Relaxed structures: Im-3m Cs(110) on P63mc GaN(11-20)

3 cells of Cs(110) on 3 of GaN(11-20), with [1-1-1] along [1-100]; the film is strained by +3.3% and +3.0% in the plane and −1.9% along its normal. The learned potential PET-MAD placed the film on the substrate, for up to three pairs of terminations. DFT then relaxed up to 6 Å on each side of the interface, with the rest of the substrate held and the rest of the film rigid, and the same atoms of each slab alone.

The interface (Cs9Ga72N72), relaxed in r2SCAN+rVV10:
153
Lattice="0 5.512 0 -15.5482 0 0 0 0 43.2" pbc="T T F"
N -12.298 0.934 7.461
N -7.115 0.934 7.461
N -1.933 0.934 7.461
N -14.89 4.575 7.462
N -9.708 4.575 7.462
N -4.525 4.575 7.462
Ga -10.491 0.725 7.69
Ga -5.309 0.725 7.69
Ga -0.126 0.725 7.69
Ga -13.083 4.783 7.688
Ga -7.901 4.783 7.688
Ga -2.718 4.783 7.688
N -14.906 1.835 9.049
N -9.723 1.835 9.049
N -4.54 1.835 9.049
Ga -12.957 1.857 9.01
Ga -7.774 1.857 9.01
Ga -2.591 1.857 9.01
N -12.315 3.675 9.048
Ga -10.367 3.653 9.009
N -7.133 3.675 9.048
Ga -5.184 3.653 9.009
N -1.95 3.675 9.048
Ga -0.002 3.653 9.009
N -12.325 0.927 10.638
N -7.143 0.927 10.638
N -1.96 0.927 10.638
N -14.917 4.583 10.638
N -9.734 4.583 10.638
N -4.551 4.583 10.638
Ga -10.371 0.911 10.666
Ga -5.188 0.911 10.666
Ga -0.005 0.911 10.666
Ga -12.962 4.6 10.665
Ga -7.779 4.6 10.665
Ga -2.597 4.6 10.665
N -14.909 1.837 12.232
Ga -12.957 1.837 12.232
N -9.727 1.837 12.232
Ga -7.774 1.837 12.232
N -4.544 1.837 12.232
Ga -2.592 1.837 12.232
N -12.318 3.675 12.232
Ga -10.366 3.675 12.232
N -7.135 3.675 12.232
Ga -5.183 3.675 12.232
N -1.953 3.675 12.232
Ga 0 3.675 12.232
N -12.318 0.919 13.824
Ga -10.366 0.919 13.824
N -7.135 0.919 13.824
Ga -5.183 0.919 13.824
N -1.953 0.919 13.824
Ga 0 0.919 13.824
N -14.909 4.593 13.824
Ga -12.957 4.593 13.824
N -9.727 4.593 13.824
Ga -7.774 4.593 13.824
N -4.544 4.593 13.824
Ga -2.592 4.593 13.824
N -14.909 1.837 15.415
Ga -12.957 1.837 15.415
N -9.727 1.837 15.415
Ga -7.774 1.837 15.415
N -4.544 1.837 15.415
Ga -2.592 1.837 15.415
N -12.318 3.675 15.415
Ga -10.366 3.675 15.415
N -7.135 3.675 15.415
Ga -5.183 3.675 15.415
N -1.953 3.675 15.415
Ga 0 3.675 15.415
N -12.318 0.919 17.006
Ga -10.366 0.919 17.006
N -7.135 0.919 17.006
Ga -5.183 0.919 17.006
N -1.953 0.919 17.006
Ga 0 0.919 17.006
N -14.909 4.593 17.006
Ga -12.957 4.593 17.006
N -9.727 4.593 17.006
Ga -7.774 4.593 17.006
N -4.544 4.593 17.006
Ga -2.592 4.593 17.006
N -14.909 1.837 18.597
Ga -12.957 1.837 18.597
N -9.727 1.837 18.597
Ga -7.774 1.837 18.597
N -4.544 1.837 18.597
Ga -2.592 1.837 18.597
N -12.318 3.675 18.597
Ga -10.366 3.675 18.597
N -7.135 3.675 18.597
Ga -5.183 3.675 18.597
N -1.953 3.675 18.597
Ga 0 3.675 18.597
Ga -15.539 0.914 20.183
N -12.314 0.911 20.171
Ga -10.355 0.918 20.202
N -7.133 0.922 20.188
Ga -5.19 0.921 20.189
N -1.947 0.914 20.179
N -14.903 4.593 20.178
Ga -12.941 4.589 20.188
N -9.736 4.588 20.194
Ga -7.794 4.597 20.191
N -4.54 4.598 20.186
Ga -2.591 4.595 20.181
Ga -12.944 1.839 21.733
Ga -2.597 1.847 21.733
Ga -7.795 1.864 21.748
Ga -15.538 3.66 21.741
Ga -5.202 3.672 21.747
N -14.909 1.822 21.774
N -9.733 1.836 21.784
N -4.547 1.831 21.79
N -12.322 3.673 21.77
Ga -10.358 3.681 21.84
N -7.142 3.707 21.794
N -1.951 3.681 21.773
N -12.317 0.903 23.34
Ga -15.53 0.884 23.392
Ga -10.357 0.913 23.45
Ga -5.196 0.894 23.409
N -1.937 0.924 23.352
N -7.129 0.966 23.383
N -14.903 4.581 23.354
Ga -12.918 4.587 23.396
N -9.752 4.598 23.418
N -4.522 4.591 23.374
Ga -2.574 4.618 23.378
Ga -7.841 4.668 23.406
Ga -13.068 2.061 24.631
Ga -2.689 2.038 24.694
Ga -7.993 2.128 24.667
Ga -5.321 3.462 24.698
Ga -0.084 3.473 24.727
N -14.886 1.781 24.98
N -4.501 1.805 24.999
N -9.757 1.86 24.983
N -12.378 3.706 24.996
N -7.106 3.744 24.976
N -1.915 3.71 24.974
Ga -10.425 3.705 25.326
Cs -13.095 5.309 27.321
Cs -8.166 0.004 27.358
Cs -3.281 5.031 27.354
Cs -0.535 0.565 31.743
Cs -5.717 2.402 31.743
Cs -10.9 4.239 31.743
Cs -8.308 0.563 36.008
Cs -13.49 2.4 36.008
Cs -3.125 4.238 36.008

The strained slab of Im-3m Cs(110) alone (Cs9), relaxed in r2SCAN+rVV10:
9
Lattice="0 5.512 0 -15.5482 0 0 0 0 21.6" pbc="T T F"
Cs -8.843 0.654 6.521
Cs -14.027 2.498 6.515
Cs -3.671 4.3 6.514
Cs -1.044 0.559 10.821
Cs -6.227 2.397 10.821
Cs -11.41 4.234 10.821
Cs -8.817 0.558 15.086
Cs -14 2.395 15.086
Cs -3.634 4.233 15.086
